Relaxed structures from a DFT study of interstitial F in a stack of amorphous SiO2 between W(110) electrodes with 1.8 more O per nm²

They can include metastable forms and reference structures, such as a clean host or a free molecule. Learned potentials proposed many of the starting structures, and made any amorphous part.

A periodic cell (FO88Si42W80), relaxed in r2SCAN:
211
Lattice="10.3903 0 0 -0.9665 10.9352 0 -0.2517 0.1854 28.5245" pbc="T T T"
W 4.738 1.236 0.019
W 9.832 2.641 0.018
W 1.864 4.676 0.039
W 6.977 6.114 0.028
W 1.537 7.507 0.024
W 9.417 8.034 0.033
W 4.072 9.547 0.027
W 8.604 1.658 2.132
W 8.142 7.093 2.137
W 7.885 9.846 2.134
W 3.519 0.312 2.162
W 0.889 0.952 2.172
W 5.959 2.374 2.182
W 3.311 3.025 2.174
W 0.634 3.674 2.172
W 8.384 4.38 2.164
W 5.699 5.079 2.161
W 3.068 5.764 2.169
W 0.411 6.41 2.182
W 5.473 7.819 2.168
W 2.825 8.513 2.171
W 0.169 9.163 2.187
W 5.234 10.563 2.208
W 7.396 0.645 4.42
W 4.739 1.324 4.425
W 2.096 1.996 4.402
W 9.814 2.678 4.424
W 7.159 3.366 4.405
W 4.5 4.055 4.423
W 1.853 4.727 4.411
W 9.579 5.419 4.378
W 6.924 6.092 4.408
W 4.257 6.796 4.393
W 1.617 7.457 4.398
W 9.337 8.159 4.388
W 6.691 8.83 4.381
W 4.015 9.537 4.419
W 1.367 10.204 4.413
W 9.088 10.896 4.389
W 0.633 3.714 6.612
W 5.709 5.069 6.642
W 0.394 6.422 6.615
W 8.13 7.129 6.597
W 5.479 7.815 6.601
W 0.159 9.16 6.592
W 7.906 9.897 6.621
W 3.55 0.281 6.684
W 0.867 0.97 6.66
W 8.609 1.669 6.671
W 5.946 2.342 6.711
W 3.294 3.021 6.669
W 8.357 4.402 6.668
W 3.048 5.733 6.655
W 2.803 8.481 6.66
W 5.221 10.556 6.661
W 4.35 6.781 8.654
W 6.641 8.838 8.713
W 1.984 1.969 8.76
W 7.161 3.4 8.787
W 9.656 5.418 8.784
W 9.384 8.182 8.778
W 1.344 10.149 8.827
W 9.121 10.785 8.835
W 9.773 2.729 8.871
W 1.847 4.774 8.851
W 7.045 6.202 8.93
W 1.611 7.476 8.883
W 4.082 9.501 8.923
W 7.37 0.633 9.01
W 4.727 1.291 8.994
W 4.43 3.991 8.989
O 2.967 0.691 9.999
O 2.45 8.902 10.03
O 6.164 4.536 10.239
O 0.427 1.52 10.278
O 8.205 2.393 10.383
O 3.08 4.661 10.595
O 4.502 2.608 10.677
Si 7.989 7.85 10.858
Si 6.127 9.951 10.892
Si 7.003 5.489 11.376
Si 3.435 3.428 11.616
O 4.621 9.773 11.578
F 0.999 6.701 11.652
O 7.122 8.961 11.784
Si 0.76 1.782 11.883
Si 8.367 2.893 11.962
O 8.097 4.472 12.033
O 2.107 2.634 12.073
O 8.799 7.086 12.13
O 9.875 2.591 12.448
O 5.941 5.876 12.542
O 0.871 0.387 12.648
Si -0.097 7.225 12.676
O 2.306 10.275 12.769
O 7.312 2.172 12.918
O 0.174 8.776 12.941
O 4.128 3.991 12.958
Si 3.883 10.105 12.973
Si 0.814 10.188 13.343
O 5.405 0.564 13.528
Si 4.919 5.238 13.619
O 0.137 6.351 14.019
O 4.233 8.961 14.042
Si 6.693 1.296 14.116
O 3.896 6.366 14.122
O 7.827 0.262 14.649
O 5.682 4.734 14.934
Si 3.651 7.748 14.904
O 2.054 7.888 15.028
O 0.782 10.375 14.951
O 6.149 2.182 15.342
Si 0.72 7.039 15.362
O -0.363 8.113 15.881
Si 6.01 3.627 16.037
Si 8.49 0.213 16.127
Si -0.052 9.678 16.156
O 8.922 10.401 16.211
O 4.319 7.852 16.364
O 1.09 5.992 16.497
O 8.728 1.718 16.595
O 7.465 4.038 16.618
O -0.239 3.811 16.846
O 6.521 10.38 17.112
Si 8.711 3.187 17.196
O 4.867 3.53 17.179
Si 0.869 4.775 17.507
O 0.778 9.764 17.538
O 2.311 4.093 17.678
Si 4.21 7.795 17.97
O 5.172 0.259 18.081
Si 3.665 3.468 18.272
O 4.791 6.344 18.36
O 2.669 8.072 18.433
Si 5.584 10.393 18.395
O 3.294 1.954 18.684
O 5.182 8.861 18.713
O 8.486 3.096 18.78
Si 1.517 9.157 18.84
O 0.271 5.304 18.909
Si 4.125 0.704 19.248
O 4.18 4.222 19.621
O 2.188 10.41 19.612
O 7.267 0.189 19.66
O 6.721 4.942 19.659
Si 5.194 5.488 19.671
O 0.442 8.495 19.853
Si 7.803 3.8 20.054
Si 0.122 4.977 20.482
O 4.994 1.101 20.553
Si 6.582 1.094 20.837
O 7.097 2.623 20.891
O 1.288 3.91 20.854
O 9.027 4.459 20.87
O 4.959 6.445 20.935
O 0.338 6.312 21.334
Si 0.27 7.913 21.36
O 9.248 8.374 22
O 4.122 8.773 21.967
Si 5.116 7.495 22.143
O 6.928 0.431 22.26
O 2.926 2.344 22.348
Si 1.986 3.657 22.29
O 6.667 7.913 22.274
O 1.506 8.358 22.278
O 2.443 10.753 22.562
O 2.891 4.928 22.679
Si 2.774 9.201 22.776
O 9.319 1.465 22.876
Si 8.005 8.421 23.028
Si 8.121 0.455 23.335
O 0.756 3.43 23.335
Si 2.88 1.091 23.382
O 4.624 6.753 23.48
O 7.763 9.924 23.537
O 1.31 0.924 23.83
Si 0.123 2.031 23.842
Si 3.817 5.429 23.894
O 4.93 4.323 24.295
O 8.327 7.55 24.357
O 2.973 8.907 24.35
O 3.806 1.264 24.7
O 7.549 0.99 24.763
O 7.394 3.605 24.908
O 2.872 5.748 25.141
O 9.751 2.334 25.251
Si 6.102 4.449 25.392
Si 8.149 2.305 25.483
O 6.566 5.999 25.55
Si 7.935 6.852 25.75
Si 2.56 8.87 25.891
Si 3.392 1.033 26.287
O 9.127 5.923 26.324
O 1.567 7.612 26.265
O 1.818 10.298 26.266
O 1.941 1.864 26.389
Si 2.221 6.012 26.6
O 5.57 3.891 26.814
O 3.901 8.584 26.795
O 7.58 7.897 27.002
O 7.927 2.323 27.117
O 7.292 10.597 27.31
W 9.399 5.525 28.22
W 1.793 2.184 28.263
W 4.257 4.341 28.446
W 6.459 9.087 28.443
W 7.09 0.827 28.473
W 6.877 3.596 28.507
W 4.079 7 28.467
W 1.106 10.378 28.485
W 8.909 10.954 28.515

A periodic cell (FO88Si42W80), relaxed in r2SCAN:
211
Lattice="10.3903 0 0 -0.9665 10.9352 0 -0.2517 0.1854 28.5245" pbc="T T T"
W 7.394 0.658 0.012
W 4.79 1.246 0.048
W 7.195 3.429 0.05
W 4.559 4.177 0.005
W 4.386 6.827 0.017
W 6.766 8.923 0
W 1.415 10.208 0.03
W 9.879 2.661 0.084
W 1.924 4.694 0.099
W 7.038 6.14 0.115
W 1.592 7.521 0.101
W 9.474 8.048 0.108
W 4.133 9.56 0.082
W 9.222 10.792 0.068
W 3.586 0.342 2.223
W 0.958 0.978 2.246
W 8.681 1.682 2.21
W 6.024 2.394 2.243
W 3.378 3.052 2.244
W 0.707 3.704 2.248
W 8.458 4.402 2.238
W 5.768 5.103 2.238
W 3.131 5.794 2.248
W 8.216 7.119 2.223
W 5.536 7.843 2.245
W 2.892 8.537 2.248
W 7.956 9.867 2.212
W 0.479 6.434 2.262
W 0.24 9.19 2.266
W 5.303 10.59 2.275
W 7.472 0.662 4.484
W 4.815 1.351 4.497
W 2.169 2.03 4.493
W 9.895 2.703 4.501
W 7.24 3.388 4.475
W 4.563 4.084 4.495
W 1.918 4.761 4.5
W 9.663 5.447 4.471
W 6.999 6.111 4.474
W 4.33 6.823 4.474
W 1.688 7.494 4.495
W 9.421 8.178 4.485
W 6.762 8.859 4.466
W 4.079 9.572 4.494
W 1.439 10.235 4.489
W 9.17 10.92 4.482
W 0.956 0.995 6.742
W 8.697 1.692 6.749
W 0.722 3.754 6.741
W 8.446 4.411 6.717
W 5.798 5.124 6.693
W 8.226 7.167 6.681
W 5.543 7.862 6.652
W 2.894 8.535 6.72
W 0.254 9.183 6.717
W 7.984 9.915 6.7
W 3.626 0.33 6.763
W 6.023 2.371 6.776
W 3.37 3.07 6.759
W 3.114 5.811 6.773
W 0.491 6.457 6.774
W 5.309 10.595 6.759
W 7.015 6.154 8.844
W 4.286 6.889 8.844
W 6.763 8.812 8.817
W 2.062 2.088 8.944
W 9.821 2.66 8.93
W 7.259 3.411 8.867
W 9.667 5.442 8.87
W 9.409 8.178 8.928
W 1.53 10.174 8.895
W 9.215 10.827 8.891
W 4.605 4.088 9.005
W 4.154 9.494 8.977
W 7.423 0.642 9.097
W 4.809 1.403 9.092
W 1.93 4.637 9.134
W 1.654 7.606 9.171
O 3.083 0.728 10.091
O 3.703 5.544 10.165
O 6.316 4.669 10.289
O 0.454 1.437 10.385
O 8.257 2.459 10.504
F 0.344 5.109 10.648
O 4.458 2.856 10.733
Si 6.086 9.903 10.943
Si 7.578 7.765 10.982
O 1.461 7.437 11.109
O 9.255 7.607 11.221
Si 3.045 3.534 11.347
O 4.407 9.607 11.3
Si 6.931 5.54 11.601
Si 0.739 1.776 12
O 6.92 8.899 12.031
Si 8.4 2.961 12.086
Si 0.227 7.524 12.147
O 2.17 2.446 12.196
O 8.061 4.536 12.198
O 9.939 2.737 12.489
O 3.438 4.54 12.584
O 5.75 5.788 12.653
Si 3.84 9.981 12.795
O 2.301 10.419 12.825
O 0.748 0.455 12.886
O 0.183 8.927 12.91
O 7.456 2.157 13.095
O 5.685 0.322 13.19
O 0.233 6.471 13.413
Si 0.816 10.284 13.432
Si 4.583 5.118 13.542
O 4.182 8.768 13.789
Si 6.792 1.054 14.067
O 5.219 3.956 14.446
O 4.063 6.235 14.573
O 6.929 10.941 14.622
O 2.03 7.8 14.822
Si 0.657 6.954 14.924
Si 3.63 7.742 14.895
O 0.821 10.327 15.046
O 6.061 1.717 15.353
O -0.403 7.989 15.578
Si 5.809 3.266 15.759
O 0.908 5.772 15.98
Si 8.556 0.146 16.096
O 7.289 3.861 16.125
Si -0.074 9.488 16.112
O 8.885 1.707 16.294
O 8.913 10.225 16.279
O 4.151 8.197 16.353
Si 8.494 3.12 16.935
O 4.771 3.393 16.988
O 9.873 3.925 16.956
O 6.569 10.563 17.211
O 2.2 4.009 17.349
Si 0.794 4.801 17.256
O 0.707 9.436 17.515
Si 4.193 7.92 17.944
O 5.162 0.359 18.09
Si 3.546 3.459 18.052
O 4.848 6.464 18.173
O 7.919 2.897 18.427
Si 5.57 10.502 18.439
O 3.19 1.989 18.618
O 2.691 8.042 18.563
O 0.537 5.491 18.708
O 5.174 8.958 18.702
Si 1.491 9.102 18.876
Si 4.051 0.769 19.206
O 4.048 4.335 19.331
O 6.628 4.962 19.528
Si 5.118 5.545 19.48
O 2.112 10.458 19.5
O 7.185 0.216 19.778
Si 7.67 3.742 19.779
O 0.444 8.529 19.963
Si 0.164 4.998 20.214
O 9.088 4.321 20.272
O 4.88 1.19 20.539
O 1.305 3.952 20.73
O 7.05 2.695 20.839
O 4.852 6.453 20.786
Si 6.465 1.184 20.874
O 0.135 6.253 21.215
Si 0.205 7.848 21.411
O 4.056 8.711 21.982
Si 5.047 7.415 22.068
O 9.205 8.35 22.075
Si 1.903 3.596 22.194
O 6.615 7.783 22.232
O 6.735 0.591 22.348
O 2.798 2.243 22.273
O 1.464 8.161 22.374
O 2.294 10.633 22.568
O 2.835 4.801 22.712
Si 2.704 9.098 22.812
O 9.213 1.398 22.871
Si 7.898 8.378 23.029
O 0.621 3.371 23.172
Si 7.978 0.454 23.36
Si 2.782 1.022 23.353
O 4.574 6.628 23.387
O 7.527 9.879 23.463
O 1.221 0.898 23.84
Si 0.032 1.998 23.786
Si 3.756 5.352 23.907
O 4.868 4.286 24.407
O 8.237 7.58 24.404
O 2.969 8.87 24.392
O 3.729 1.225 24.658
O 7.527 0.97 24.84
O 7.355 3.589 24.957
O 2.818 5.763 25.14
O 9.725 2.354 25.215
Si 8.139 2.302 25.524
Si 6.076 4.442 25.461
O 6.548 5.991 25.6
Si 7.909 6.86 25.805
Si 2.577 8.872 25.941
Si 3.405 1.033 26.28
O 1.586 7.62 26.339
O 1.834 10.3 26.31
O 1.968 1.877 26.442
O 9.125 5.952 26.373
Si 2.207 6.009 26.623
O 3.917 8.603 26.85
O 5.6 3.886 26.907
O 7.584 7.894 27.077
O 7.984 2.341 27.168
O 7.355 10.616 27.389
W 1.844 2.196 28.318
W 9.451 5.545 28.27
